Relaxed structures from a DFT study of these cases:
- HfCl4 adsorbed on a full inhibitor layer of pivalic acid (bound by tBuCOOH + OH* → C5H9O2* + H2O; 2.8 per nm²) on amorphous SiO2 with 4.1 OH per nm²
- the reaction O-H* + HfCl4 → O-HfCl3* + HCl at a full inhibitor layer of pivalic acid (bound by tBuCOOH + OH* → C5H9O2* + H2O; 2.8 per nm²) on amorphous SiO2 with 4.1 OH per nm²
- the reaction [C5H9O2]* + HfCl4 → Cl* + [C5H9O2]HfCl3 at a full inhibitor layer of pivalic acid (bound by tBuCOOH + OH* → C5H9O2* + H2O; 2.8 per nm²) on amorphous SiO2 with 4.1 OH per nm²
- HfCl4 adsorbed on a full inhibitor layer of pivalic acid (bound by tBuCOOH + OH* → C5H9O2* + H2O; 2.8 per nm²), less one molecule per cell, on amorphous SiO2 with 4.1 OH per nm²
- the reaction O-H* + HfCl4 → O-HfCl3* + HCl at a full inhibitor layer of pivalic acid (bound by tBuCOOH + OH* → C5H9O2* + H2O; 2.8 per nm²), less one molecule per cell, on amorphous SiO2 with 4.1 OH per nm²
- the reaction [C5H9O2]* + HfCl4 → Cl* + [C5H9O2]HfCl3 at a full inhibitor layer of pivalic acid (bound by tBuCOOH + OH* → C5H9O2* + H2O; 2.8 per nm²), less one molecule per cell, on amorphous SiO2 with 4.1 OH per nm²

They can include metastable forms and reference structures, such as a clean host or a free molecule. Learned potentials proposed many of the starting structures, and made any amorphous part.

A slab (C20Cl3H43HfO64Si29), relaxed in r2SCAN+rVV10 with the first 34 atoms held:
160
Lattice="12.0481 0 0 -0.1842 12.0409 0 0 0 30" pbc="T T F"
H 6.495 8.504 6
H 1.397 2.37 6.221
H 5.891 4.253 6.189
H 11.44 11.547 6.235
O 0.269 11.591 6.618
O 0.771 2.226 6.933
O 8.161 3.645 7.092
H 10.633 4.226 7.212
Si 6.606 3.958 7.436
Si 6.571 8.685 7.449
Si 0.771 0.764 7.654
O 7.192 10.182 7.744
H 2.94 4.14 7.884
Si 9.444 3.98 8.027
O 5.941 2.668 8.148
O 7.549 7.546 8.092
O 5.076 8.57 8.086
O 2.237 0.405 8.21
O 6.488 5.182 8.481
O 9.145 0.083 8.704
O 11.695 0.874 8.784
O 9.067 5.368 8.81
O 3.884 10.753 8.875
O 9.703 2.679 8.951
Si 7.654 6.183 8.968
Si 7.948 10.878 9.001
Si 3.326 0.06 9.346
Si 10.2 1.178 9.301
Si 4.285 9.267 9.312
O 8.806 9.659 9.647
O 2.968 8.441 9.835
O 6.863 11.426 10.101
O 5.329 9.28 10.562
O 2.308 11.819 10.685
Si 3.002 4.299 9.334
O 2.984 5.893 9.481
O 4.471 1.166 9.657
Si 5.358 2.519 9.666
O 4.377 3.752 9.985
O 1.796 3.594 10.159
O 7.301 6.455 10.514
Si 2.832 7.029 10.589
O 6.516 2.63 10.816
O 10.326 1.099 10.904
Si 9.2 9.474 11.214
O 1.394 6.797 11.317
O 10.684 9.995 11.473
O 11.719 3.283 11.557
O 4.123 7.04 11.586
Si 1.289 3.315 11.676
O 9.014 7.956 11.729
Si 7.099 11.471 11.719
O 9.03 3.166 11.78
Si 10.449 2.36 11.924
Si 7.674 7.076 11.945
Si 4.974 8.401 11.92
Si 7.593 2.438 12.013
Si 1.988 0.294 12.125
O 7.917 0.86 12.092
O 8.175 10.349 12.092
O 1.95 1.928 12.223
O 0.298 11.82 12.259
O 6.406 7.929 12.514
O 1.689 4.576 12.654
Si 1.162 6.116 12.781
Si 11.433 10.61 12.768
O 5.875 11.268 12.758
O 4.01 9.245 12.896
O 8.009 5.899 12.997
O 2.764 11.611 13.203
O 0.269 9.357 13.28
O 10.745 1.804 13.403
O 11.703 6.103 13.42
O 7.108 2.806 13.532
O 1.917 7.184 13.756
O 10.343 11.227 13.82
H 4.473 6.263 13.936
Si 3.351 10.302 13.945
Si 1.14 8.509 14.341
Si 10.305 0.665 14.449
Si 5.937 11.294 14.412
H 5.087 4.686 14.476
Si 8.626 5.633 14.451
O 9.348 4.215 14.572
Si 7.408 1.858 14.831
C 4.499 5.558 14.766
O 6.216 0.79 14.898
O 8.791 1.026 14.879
Si 11.258 6.569 14.93
O 9.654 6.818 14.893
O 2.288 9.494 14.871
O 4.509 10.772 14.95
H 3.478 5.245 14.981
O 7.109 10.386 15.014
O 0.757 11.857 15.082
O 6.822 7.751 15.448
O 0.047 7.892 15.384
H 9.503 3.876 15.493
O 7.3 5.598 15.489
C 6.466 6.577 15.687
H 4.294 8.199 15.676
O 11.167 0.849 15.855
C 0.365 0.351 16
O 11.544 5.45 16.088
C 5.066 6.205 16.055
O 7.281 2.7 16.241
H 2.747 1.46 16.409
C 4.27 7.437 16.451
O 1.669 5.256 16.558
H 3.232 7.146 16.612
Hf 7.52 9.352 16.638
H 1.501 2.638 16.862
H 5.608 4.276 16.868
C 0.559 5.501 16.949
Cl 9.75 10.013 16.886
O 9.275 3.325 17.035
H 2.341 11.082 16.997
C 2.003 1.717 17.165
C 8.148 2.916 17.245
C 5.05 5.159 17.168
H 4.012 4.873 17.342
C 1.004 0.56 17.359
H 4.651 7.87 17.38
C 1.582 11.327 17.738
H 0.899 10.477 17.828
H 5.982 1.353 17.988
H 10.996 7.557 17.954
Cl 6.156 10.67 18.006
H 11.449 1.786 18.141
H 2.521 1.903 18.109
H 5.472 5.562 18.09
H 10.099 6.038 18.087
Cl 7.606 7.564 18.297
C 12.022 0.906 18.425
C 0.195 5.82 18.39
H 8.509 0.59 18.478
H 5.507 2.99 18.455
C 10.939 6.605 18.487
H 1.486 7.566 18.517
H 11.323 0.081 18.576
C 7.645 2.602 18.644
C 6.182 2.167 18.682
H 11.258 3.898 18.655
H 2.071 11.477 18.702
H 0.944 3.874 19.042
H 2.287 6.051 18.956
C 1.35 6.604 19.017
C 8.54 1.453 19.146
C 0.029 4.466 19.099
H 9.572 1.785 19.24
H 7.28 4.689 19.186
H 0.479 1.108 19.373
C 7.871 3.837 19.526
H 8.921 4.13 19.527
H 10.723 6.825 19.534
H 5.951 1.814 19.689
H 8.181 1.132 20.126
H 1.125 6.796 20.067
H 11.843 4.644 20.151
H 7.574 3.6 20.55

A slab (C20H44O64Si29), relaxed in r2SCAN+rVV10 with the first 34 atoms held:
157
Lattice="12.0481 0 0 -0.1842 12.0409 0 0 0 27.5" pbc="T T F"
H 6.495 8.504 6
H 1.397 2.37 6.221
H 5.891 4.253 6.189
H 11.44 11.547 6.235
O 0.269 11.591 6.618
O 0.771 2.226 6.933
O 8.161 3.645 7.092
H 10.633 4.226 7.212
Si 6.606 3.958 7.436
Si 6.571 8.685 7.449
Si 0.771 0.764 7.654
O 7.192 10.182 7.743
H 2.94 4.14 7.884
Si 9.444 3.98 8.027
O 5.941 2.668 8.148
O 7.549 7.546 8.092
O 5.076 8.57 8.086
O 2.237 0.405 8.21
O 6.488 5.182 8.481
O 9.145 0.083 8.704
O 11.695 0.874 8.784
O 9.067 5.368 8.81
O 3.884 10.753 8.875
O 9.703 2.679 8.951
Si 7.654 6.183 8.968
Si 7.948 10.878 9
Si 3.326 0.06 9.347
Si 10.2 1.178 9.301
Si 4.285 9.267 9.312
O 8.806 9.659 9.647
O 2.968 8.441 9.835
O 6.863 11.426 10.101
O 5.329 9.28 10.562
O 2.308 11.819 10.685
Si 3.005 4.294 9.328
O 3.003 5.889 9.467
O 4.475 1.161 9.659
Si 5.356 2.518 9.659
O 4.375 3.745 9.99
O 1.793 3.572 10.129
O 7.322 6.454 10.522
Si 2.839 7.021 10.578
O 6.546 2.632 10.77
O 10.333 1.105 10.91
Si 9.185 9.487 11.22
O 1.399 6.776 11.287
O 10.657 10.042 11.497
O 11.743 3.266 11.574
O 4.131 7.031 11.577
Si 1.317 3.309 11.661
O 9.007 7.98 11.749
Si 7.082 11.507 11.699
O 9.046 3.174 11.805
Si 10.463 2.363 11.939
Si 4.976 8.389 11.917
Si 7.595 2.46 11.988
Si 7.679 7.069 11.965
Si 2.01 0.294 12.138
O 7.927 0.878 12.076
O 8.144 10.364 12.109
O 1.984 1.925 12.211
O 0.311 11.842 12.328
O 6.415 7.943 12.52
O 1.741 4.575 12.601
O 5.815 11.333 12.685
Si 1.206 6.105 12.771
Si 11.413 10.643 12.793
O 4.015 9.247 12.887
O 8.039 5.923 13.032
O 2.767 11.602 13.234
O 0.229 9.397 13.342
O 10.743 1.826 13.438
O 11.734 6.09 13.381
O 7.021 2.834 13.463
O 1.952 7.249 13.668
O 10.322 11.262 13.856
Si 3.374 10.286 13.958
H 7.839 10.216 14.135
Si 1.155 8.507 14.326
Si 5.924 11.336 14.333
Si 10.224 0.711 14.47
Si 8.506 5.787 14.571
O 8.7 1.103 14.816
Si 7.308 1.928 14.785
O 9.048 4.296 14.802
O 7.2 10.469 14.813
O 6.149 0.813 14.863
Si 11.291 6.535 14.891
O 9.711 6.839 14.913
O 2.29 9.506 14.885
O 4.566 10.727 14.945
H 5.156 7.736 15.211
O 0.972 0.153 15.422
O 1.647 5.08 15.39
O 7.181 6.294 15.419
O 0.104 7.835 15.373
H 9.25 3.971 15.709
H 4.304 6.353 15.908
O 10.928 0.73 15.964
O 11.581 5.388 16.055
C 4.763 7.318 16.137
O 7.116 2.78 16.172
C 0.1 0.221 16.253
C 0.819 5.009 16.266
H 3.982 7.988 16.504
H 7.018 8.916 16.509
C 6.978 6.266 16.754
H 11.264 9.817 17.012
H 0.987 9.897 16.991
H 2.376 2.919 17.101
O 9.11 3.019 17.159
C 5.857 7.193 17.199
C 7.935 2.75 17.252
H 3.239 4.438 17.294
C 6.538 8.558 17.418
H 6.383 0.535 17.549
O 7.675 5.612 17.493
C 0.094 10.202 17.535
H 11.831 2.873 17.613
H 2.198 12.022 17.591
C 2.435 3.827 17.704
C 1.112 4.588 17.687
H 5.777 9.289 17.702
C 0.047 11.733 17.677
H 5.24 2.748 17.82
H 2.045 6.522 18.089
H 8.017 0.267 18.183
C -0.029 3.742 18.246
H 7.28 8.495 18.217
H 9.994 11.663 18.207
C 1.555 0.177 18.274
H 11.089 4.304 18.305
C 7.066 0.768 18.368
H 4.717 5.776 18.396
H 1.525 1.245 18.489
C 7.251 2.291 18.521
C 1.243 5.897 18.489
H 0.311 6.464 18.468
C 5.268 6.709 18.522
H 0.12 9.754 18.531
C 11.101 0.081 18.565
H 10.95 1.159 18.595
C 5.881 2.953 18.677
H 2.692 3.551 18.729
H 5.989 4.031 18.788
H 4.572 7.462 18.899
H 0.234 3.391 19.247
H 1.557 11.688 19.211
H 6.642 0.37 19.292
H 6.049 6.552 19.267
H 1.48 5.657 19.527
H 9.107 2.112 19.637
H 5.397 2.559 19.573
H 11.101 11.767 19.581
C 8.141 2.611 19.717
H 8.318 3.686 19.784
H 7.653 2.277 20.634

A slab (C20Cl4H44HfO64Si29), relaxed in r2SCAN+rVV10 with the first 34 atoms held:
162
Lattice="12.0481 0 0 -0.1842 12.0409 0 0 0 30" pbc="T T F"
H 6.495 8.504 6
H 1.397 2.37 6.221
H 5.891 4.253 6.189
H 11.44 11.547 6.235
O 0.269 11.591 6.618
O 0.771 2.226 6.933
O 8.161 3.645 7.092
H 10.633 4.226 7.212
Si 6.606 3.958 7.436
Si 6.571 8.685 7.449
Si 0.771 0.764 7.654
O 7.192 10.182 7.744
H 2.94 4.14 7.884
Si 9.444 3.98 8.027
O 5.941 2.668 8.148
O 7.549 7.546 8.092
O 5.076 8.57 8.086
O 2.237 0.405 8.21
O 6.488 5.182 8.481
O 9.145 0.083 8.704
O 11.695 0.874 8.784
O 9.067 5.368 8.81
O 3.884 10.753 8.875
O 9.703 2.679 8.951
Si 7.654 6.183 8.968
Si 7.948 10.878 9.001
Si 3.326 0.06 9.346
Si 10.2 1.178 9.301
Si 4.285 9.267 9.312
O 8.806 9.659 9.647
O 2.968 8.441 9.835
O 6.863 11.426 10.101
O 5.329 9.28 10.562
O 2.308 11.819 10.685
Si 3.001 4.3 9.329
O 2.975 5.892 9.482
O 4.468 1.167 9.659
Si 5.352 2.522 9.661
O 4.378 3.758 9.982
O 1.799 3.565 10.132
O 7.32 6.462 10.519
Si 2.83 7.027 10.595
O 6.523 2.624 10.794
O 10.333 1.108 10.905
Si 9.194 9.489 11.218
O 1.4 6.797 11.328
O 11.733 3.289 11.542
O 10.666 10.047 11.501
O 4.134 7.03 11.579
Si 1.307 3.318 11.659
O 9.012 7.984 11.743
Si 7.093 11.507 11.698
O 9.025 3.192 11.761
Si 10.445 2.394 11.899
Si 4.976 8.39 11.917
Si 7.591 2.459 11.998
Si 7.682 7.073 11.961
Si 2.017 0.296 12.14
O 7.935 0.878 12.084
O 8.162 10.371 12.106
O 1.966 1.927 12.212
O 0.325 11.836 12.373
O 6.417 7.948 12.519
O 1.728 4.577 12.609
O 5.827 11.316 12.679
Si 1.197 6.108 12.806
Si 11.412 10.634 12.808
O 3.993 9.247 12.87
O 8.053 5.923 13.017
O 2.767 11.619 13.257
O 10.71 1.861 13.392
O 11.73 6.085 13.425
O 0.212 9.386 13.37
O 7.068 2.818 13.496
O 1.944 7.238 13.722
O 10.331 11.285 13.866
Si 3.378 10.281 13.958
H 7.882 10.206 14.145
Si 5.951 11.309 14.327
Si 1.146 8.506 14.368
Si 10.278 0.75 14.46
Si 8.497 5.803 14.567
Si 7.35 1.906 14.818
O 9.041 4.317 14.817
O 7.217 10.429 14.808
O 6.198 0.784 14.852
O 8.761 1.091 14.89
Si 11.271 6.538 14.933
O 9.692 6.866 14.913
O 2.279 9.528 14.89
O 4.591 10.699 14.927
H 4.851 7.224 15.084
O 7.134 6.29 15.365
O 0.087 7.842 15.408
O 1.556 4.975 15.473
H 9.236 4.01 15.735
H 4.255 5.758 15.873
C 4.535 6.801 16.038
Cl 11.501 0.946 16.076
O 11.513 5.415 16.125
O 7.141 2.738 16.212
H 6.414 8.829 16.312
H 10.275 9.625 16.295
C 0.731 4.968 16.356
H 3.643 7.34 16.365
C 6.906 6.237 16.695
H 8.621 9.448 16.901
H 9.426 11.016 17.001
C 5.625 6.947 17.101
C 9.579 9.939 17.074
Cl 2.911 0.015 17.152
O 9.131 3.091 17.168
C 6.002 8.433 17.239
H 1.894 2.663 17.331
C 7.995 2.695 17.273
H 3.046 3.996 17.295
H 6.071 0.702 17.501
O 7.695 5.72 17.452
H 5.104 9.006 17.485
H 10.901 7.661 17.747
H 7.701 0.065 17.782
C 2.176 3.597 17.817
C 1.018 4.591 17.794
H 2.315 6.34 17.952
H 6.727 8.572 18.044
O 0.42 9.754 17.952
H 11.5 3.101 18.053
C 6.904 0.683 18.203
H 5.443 3.006 18.179
H 4.789 5.398 18.382
H 9.265 7.556 18.404
C 7.395 2.105 18.528
C 11.846 4.025 18.516
H 11.012 4.726 18.513
C 1.451 5.913 18.46
C 5.151 6.425 18.454
H 0.647 6.648 18.454
C 10.243 8.019 18.537
C 10.098 9.544 18.469
C 11.455 10.17 18.611
H 4.334 7.05 18.815
H 2.45 3.374 18.85
C 6.201 2.965 18.962
Hf 1.72 11.118 19.009
H 6.563 0.209 19.127
H 6.52 3.979 19.199
H 5.957 6.455 19.187
H 9.329 1.49 19.31
H 8.17 9.629 19.415
O 11.674 11.159 19.404
H 1.728 5.712 19.498
H 10.645 7.7 19.501
H 9.078 11.141 19.541
C 8.463 2.08 19.617
H 0.071 3.807 19.551
C 9.163 10.055 19.562
H 8.813 3.088 19.841
H 5.748 2.52 19.851
Cl 3.018 9.427 19.925
H 8.047 1.643 20.527
Cl 2.128 0.795 20.583
H 9.517 9.764 20.553

A slab (C15ClH35O62Si29), relaxed in r2SCAN+rVV10 with the first 34 atoms held:
142
Lattice="12.0481 0 0 -0.1842 12.0409 0 0 0 30" pbc="T T F"
H 6.495 8.504 6
H 1.397 2.37 6.221
H 5.891 4.253 6.189
H 11.44 11.547 6.235
O 0.269 11.591 6.618
O 0.771 2.226 6.933
O 8.161 3.645 7.092
H 10.633 4.226 7.212
Si 6.606 3.958 7.436
Si 6.571 8.685 7.449
Si 0.771 0.764 7.654
O 7.192 10.182 7.744
H 2.94 4.14 7.884
Si 9.444 3.98 8.027
O 5.941 2.668 8.148
O 7.549 7.546 8.092
O 5.076 8.57 8.086
O 2.237 0.405 8.21
O 6.488 5.182 8.481
O 9.145 0.083 8.704
O 11.695 0.874 8.784
O 9.067 5.368 8.81
O 3.884 10.753 8.875
O 9.703 2.679 8.951
Si 7.654 6.183 8.968
Si 7.948 10.878 9.001
Si 3.326 0.06 9.346
Si 10.2 1.178 9.301
Si 4.285 9.267 9.312
O 8.806 9.659 9.647
O 2.968 8.441 9.835
O 6.863 11.426 10.101
O 5.329 9.28 10.562
O 2.308 11.819 10.685
Si 3.003 4.298 9.33
O 2.98 5.891 9.484
O 4.47 1.166 9.66
Si 5.355 2.521 9.662
O 4.379 3.754 9.984
O 1.798 3.565 10.131
O 7.319 6.46 10.52
Si 2.834 7.028 10.594
O 6.528 2.625 10.793
O 10.339 1.107 10.905
Si 9.194 9.486 11.216
O 1.405 6.798 11.329
O 10.671 10.037 11.484
O 11.735 3.288 11.553
O 4.135 7.034 11.582
Si 1.308 3.318 11.66
O 9.014 7.98 11.742
Si 7.093 11.504 11.7
O 9.033 3.184 11.773
Si 10.453 2.383 11.911
Si 4.979 8.392 11.919
Si 7.596 2.454 11.998
Si 7.683 7.072 11.962
Si 2.016 0.297 12.138
O 7.94 0.874 12.075
O 8.16 10.366 12.106
O 1.965 1.926 12.212
O 0.328 11.826 12.371
O 6.419 7.948 12.519
O 1.737 4.577 12.607
O 5.832 11.326 12.692
Si 1.211 6.109 12.807
Si 11.417 10.617 12.793
O 4.007 9.254 12.879
O 8.051 5.925 13.02
O 0.225 9.368 13.345
O 2.771 11.626 13.254
O 10.73 1.837 13.399
O 11.746 6.093 13.428
O 7.067 2.807 13.495
O 1.963 7.237 13.723
O 10.328 11.256 13.845
Si 3.381 10.291 13.958
H 7.874 10.199 14.163
Si 5.949 11.313 14.342
Si 1.155 8.505 14.357
Si 10.284 0.716 14.454
Si 8.523 5.783 14.56
Si 7.367 1.897 14.815
O 9.088 4.298 14.766
O 7.2 10.414 14.819
O 6.205 0.785 14.88
O 8.764 1.066 14.863
Si 11.289 6.544 14.937
O 9.708 6.852 14.918
O 2.274 9.541 14.885
O 4.576 10.725 14.943
H 5.09 7.589 15.199
O 7.178 6.252 15.397
O 0.103 7.85 15.411
O 1.594 4.971 15.457
H 9.305 3.971 15.672
H 4.299 6.164 15.885
Cl 11.472 0.845 16.096
O 11.55 5.409 16.115
C 4.713 7.146 16.121
O 7.196 2.737 16.211
C 0.767 4.963 16.338
H 3.902 7.778 16.491
H 6.86 8.868 16.523
C 6.984 6.213 16.734
O 9.226 3.065 17.095
C 8.078 2.721 17.246
C 5.809 7.066 17.186
H 2.024 2.701 17.341
H 3.112 4.089 17.3
C 6.407 8.466 17.428
H 6.48 0.523 17.55
O 7.724 5.602 17.468
H 5.605 9.143 17.732
C 2.258 3.654 17.819
C 1.055 4.594 17.778
H 2.261 6.408 17.95
H 8.161 0.166 17.996
H 11.604 3.035 18.014
H 5.463 2.784 18.056
H 7.157 8.434 18.22
C 7.249 0.683 18.306
H 4.779 5.546 18.354
C 1.41 5.939 18.445
H 0.563 6.626 18.418
C 7.503 2.186 18.536
C 11.899 3.973 18.482
H 11.035 4.635 18.463
C 5.25 6.52 18.497
C 6.184 2.89 18.867
H 2.536 3.461 18.857
H 4.494 7.209 18.88
H 6.353 3.95 19.05
H 6.908 0.237 19.242
H 6.036 6.417 19.245
H 9.452 1.87 19.441
H 0.116 3.773 19.523
H 1.675 5.757 19.489
C 8.519 2.392 19.656
H 5.759 2.443 19.768
H 8.745 3.452 19.78
H 8.111 2.009 20.592

A molecule (C5Cl3H9HfO2), relaxed in r2SCAN+rVV10:
20
C5Cl3H9HfO2
C -1.439 0.19 1.354
C -0.805 -0.359 0.067
C -1.56 0.189 -1.157
C -0.806 -1.884 0.063
C 0.599 0.164 -0.022
O 0.833 1.431 0.057
O 1.612 -0.582 -0.192
H -2.472 -0.156 1.413
H -1.434 1.279 1.361
H -0.909 -0.168 2.238
H -2.593 -0.159 -1.116
H -1.559 1.279 -1.163
H -1.117 -0.169 -2.088
H -0.255 -2.282 0.915
H -1.835 -2.242 0.121
H -0.352 -2.279 -0.845
Hf 2.921 1.175 -0.203
Cl 3.174 3.487 -0.039
Cl 4.223 0.382 1.539
Cl 3.774 0.705 -2.302

A slab (C15Cl4H36HfO63Si29), relaxed in r2SCAN+rVV10 with the first 34 atoms held:
148
Lattice="12.0481 0 0 -0.1842 12.0409 0 0 0 27.5" pbc="T T F"
H 6.495 8.504 6
H 1.397 2.37 6.221
H 5.891 4.253 6.189
H 11.44 11.547 6.235
O 0.269 11.591 6.618
O 0.771 2.226 6.933
O 8.161 3.645 7.092
H 10.633 4.226 7.212
Si 6.606 3.958 7.436
Si 6.571 8.685 7.449
Si 0.771 0.764 7.654
O 7.192 10.182 7.743
H 2.94 4.14 7.884
Si 9.444 3.98 8.027
O 5.941 2.668 8.148
O 7.549 7.546 8.092
O 5.076 8.57 8.086
O 2.237 0.405 8.21
O 6.488 5.182 8.481
O 9.145 0.083 8.704
O 11.695 0.874 8.784
O 9.067 5.368 8.81
O 3.884 10.753 8.875
O 9.703 2.679 8.951
Si 7.654 6.183 8.968
Si 7.948 10.878 9
Si 3.326 0.06 9.347
Si 10.2 1.178 9.301
Si 4.285 9.267 9.312
O 8.806 9.659 9.647
O 2.968 8.441 9.835
O 6.863 11.426 10.101
O 5.329 9.28 10.562
O 2.308 11.819 10.685
Si 3.017 4.305 9.332
O 3.017 5.899 9.478
O 4.469 1.164 9.659
Si 5.363 2.513 9.667
O 4.386 3.748 9.988
O 1.805 3.61 10.156
O 7.311 6.457 10.518
Si 2.845 7.028 10.591
O 6.523 2.602 10.814
O 10.347 1.11 10.901
Si 9.196 9.477 11.211
O 1.406 6.792 11.304
O 11.724 3.309 11.54
O 10.68 10.022 11.45
O 4.128 7.044 11.598
Si 1.293 3.338 11.671
O 9.022 7.965 11.725
Si 7.103 11.481 11.711
O 9.027 3.177 11.769
Si 10.453 2.388 11.903
Si 4.982 8.401 11.925
Si 7.604 2.422 12.009
Si 7.687 7.075 11.954
Si 1.996 0.306 12.123
O 7.969 0.849 12.073
O 8.165 10.343 12.099
O 1.945 1.938 12.21
O 0.312 11.831 12.344
O 6.415 7.931 12.524
O 1.7 4.585 12.658
O 5.861 11.321 12.735
Si 1.168 6.132 12.779
Si 11.422 10.599 12.76
O 4.011 9.27 12.883
O 8.059 5.923 13.011
O 2.746 11.641 13.242
O 0.253 9.357 13.284
O 10.751 1.829 13.378
O 11.715 6.135 13.398
O 7.106 2.748 13.523
O 1.944 7.205 13.742
O 10.331 11.235 13.807
Si 3.358 10.309 13.948
Si 1.135 8.504 14.348
Si 10.346 0.69 14.427
Si 5.95 11.266 14.391
Si 8.606 5.713 14.509
O 9.202 4.233 14.675
H 4.749 5.304 14.828
H 7.98 10.284 14.798
O 6.312 0.723 14.947
O 8.855 1.046 14.933
Si 7.442 1.86 14.853
O 9.721 6.796 14.95
O 2.253 9.548 14.863
O 7.029 10.201 14.918
O 4.521 10.779 14.944
Si 11.33 6.514 14.973
H 2.2 1.23 15.122
H 4.451 7.77 15.15
O 7.224 5.855 15.436
O 0.073 7.884 15.392
H 2.091 2.963 15.495
O 11.47 0.678 15.647
H 9.334 3.993 15.622
C 2.224 1.968 15.925
C 4.691 5.184 15.912
O 11.84 5.421 16.019
H 11.56 4.488 16.07
O 7.24 2.768 16.183
O 11.227 2.819 16.17
H 5.223 4.272 16.183
H 3.639 5.065 16.182
C 4.436 7.65 16.235
C 11.877 1.799 16.267
C 6.685 6.683 16.287
H 3.21 1.921 16.393
H 3.398 7.505 16.542
C 5.24 6.407 16.643
Cl 9.681 9.773 16.636
H 4.818 8.557 16.7
O 7.322 7.632 16.754
H 1.175 11.552 16.759
C 1.15 1.67 16.992
C 7.936 3.04 17.319
O 8.869 3.805 17.295
C 1.35 0.26 17.55
H 8.081 0.39 17.619
H 5.734 1.326 17.642
H 1.095 3.727 17.713
H 2.308 0.217 18.071
C 1.222 2.717 18.103
C 5.159 6.2 18.163
Hf 8.297 8.832 18.29
H 0.379 12.035 18.26
H 5.374 2.866 18.444
H 4.125 5.97 18.424
C 8.295 0.982 18.512
H 9.366 1.191 18.549
C 5.98 1.959 18.495
C 7.473 2.288 18.544
H 5.791 5.37 18.486
H 2.197 2.653 18.59
Cl 6.226 9.891 18.637
H 5.458 7.095 18.707
H 0.452 2.545 18.858
Cl 8.751 6.711 19.187
H 8.032 0.377 19.38
H 5.709 1.42 19.405
C 7.823 3.085 19.799
H 8.882 3.34 19.821
H 7.256 4.016 19.849
Cl 9.369 9.96 20.051
H 7.585 2.489 20.68

A slab (C15Cl4H36HfO63Si29), relaxed in r2SCAN+rVV10 with the first 34 atoms held:
148
Lattice="12.0481 0 0 -0.1842 12.0409 0 0 0 27.5" pbc="T T F"
H 6.495 8.504 6
H 1.397 2.37 6.221
H 5.891 4.253 6.189
H 11.44 11.547 6.235
O 0.269 11.591 6.618
O 0.771 2.226 6.933
O 8.161 3.645 7.092
H 10.633 4.226 7.212
Si 6.606 3.958 7.436
Si 6.571 8.685 7.449
Si 0.771 0.764 7.654
O 7.192 10.182 7.743
H 2.94 4.14 7.884
Si 9.444 3.98 8.027
O 5.941 2.668 8.148
O 7.549 7.546 8.092
O 5.076 8.57 8.086
O 2.237 0.405 8.21
O 6.488 5.182 8.481
O 9.145 0.083 8.704
O 11.695 0.874 8.784
O 9.067 5.368 8.81
O 3.884 10.753 8.875
O 9.703 2.679 8.951
Si 7.654 6.183 8.968
Si 7.948 10.878 9
Si 3.326 0.06 9.347
Si 10.2 1.178 9.301
Si 4.285 9.267 9.312
O 8.806 9.659 9.647
O 2.968 8.441 9.835
O 6.863 11.426 10.101
O 5.329 9.28 10.562
O 2.308 11.819 10.685
Si 3.005 4.304 9.33
O 3.009 5.898 9.472
O 4.469 1.164 9.659
Si 5.355 2.517 9.664
O 4.373 3.747 9.986
O 1.79 3.61 10.15
O 7.333 6.44 10.533
Si 2.842 7.027 10.584
O 6.509 2.621 10.814
O 10.33 1.108 10.9
Si 9.201 9.481 11.211
O 1.397 6.799 11.288
O 10.689 10.019 11.444
O 11.715 3.299 11.545
O 4.124 7.038 11.593
Si 1.285 3.338 11.669
O 9.021 7.971 11.735
Si 7.104 11.479 11.711
O 9.012 3.188 11.762
Si 10.433 2.388 11.897
Si 4.976 8.397 11.92
Si 7.589 2.437 12.007
Si 7.691 7.076 11.972
Si 1.996 0.316 12.121
O 7.935 0.862 12.076
O 8.185 10.363 12.097
O 1.955 1.947 12.209
O 0.306 11.855 12.324
O 6.41 7.934 12.519
O 1.69 4.593 12.644
Si 11.433 10.613 12.745
O 5.864 11.286 12.733
Si 1.157 6.136 12.758
O 3.994 9.269 12.865
O 8.058 5.962 13.079
O 2.732 11.643 13.25
O 0.289 9.383 13.261
O 10.694 1.827 13.371
O 11.701 6.141 13.377
O 7.095 2.771 13.525
O 1.927 7.205 13.726
O 10.361 11.239 13.809
Si 3.35 10.305 13.937
Si 1.14 8.516 14.334
Si 10.316 0.686 14.421
Si 5.943 11.256 14.387
Si 8.597 5.787 14.589
Si 7.411 1.842 14.828
O 9.116 4.287 14.788
O 6.257 0.729 14.914
O 8.797 0.987 14.884
H 4.591 7.631 14.891
O 2.272 9.529 14.871
O 7.011 10.2 14.943
O 4.516 10.755 14.935
H 4.803 5.874 14.969
Si 11.36 6.528 14.954
O 9.756 6.843 14.988
H 7.944 10.354 15.133
O 0.066 7.917 15.374
O 7.246 6.099 15.526
C 4.529 6.76 15.543
O 11.994 2.86 15.624
O 11.319 0.739 15.728
H 9.362 3.945 15.677
H 11.904 4.482 15.862
H 3.492 6.655 15.865
H 2.464 0.636 16.03
O 11.864 5.447 16.006
C 0.005 1.781 16.166
O 7.263 2.689 16.222
C 6.863 7.004 16.387
Cl 9.69 10.005 16.601
H 1.126 11.452 16.604
C 5.411 6.94 16.78
C 1.855 0.314 16.88
H 2.281 3.055 16.95
O 7.65 7.814 16.888
H 5.162 9.089 16.944
O 9.277 2.972 17.144
H 5.546 4.788 17.113
C 0.894 1.425 17.336
C 8.128 2.614 17.271
H 7.425 0.04 17.511
C 5.013 8.195 17.551
H 2.53 0.068 17.702
C 5.299 5.688 17.676
H 5.53 1.713 17.765
C 1.668 2.669 17.767
H 3.955 8.129 17.81
H 4.268 5.61 18.028
H 0.993 3.466 18.086
Hf 9.343 8.224 18.146
H 11.527 0.003 18.19
H 8.983 0.337 18.303
Cl 9.335 5.86 18.322
C 7.906 0.488 18.384
C 0.017 0.905 18.483
C 7.557 1.986 18.524
H 5.958 5.76 18.545
H 5.589 8.3 18.47
C 6.04 2.141 18.628
H 2.323 2.415 18.602
H 5.75 3.187 18.722
H 11.346 1.665 18.796
Cl 11.525 8.426 18.973
H 0.654 0.662 19.336
H 7.364 12.003 19.271
H 5.698 1.618 19.523
H 9.331 2.466 19.685
C 8.249 2.57 19.754
H 8.019 3.63 19.868
Cl 8.1 9.056 19.917
H 7.904 2.042 20.644
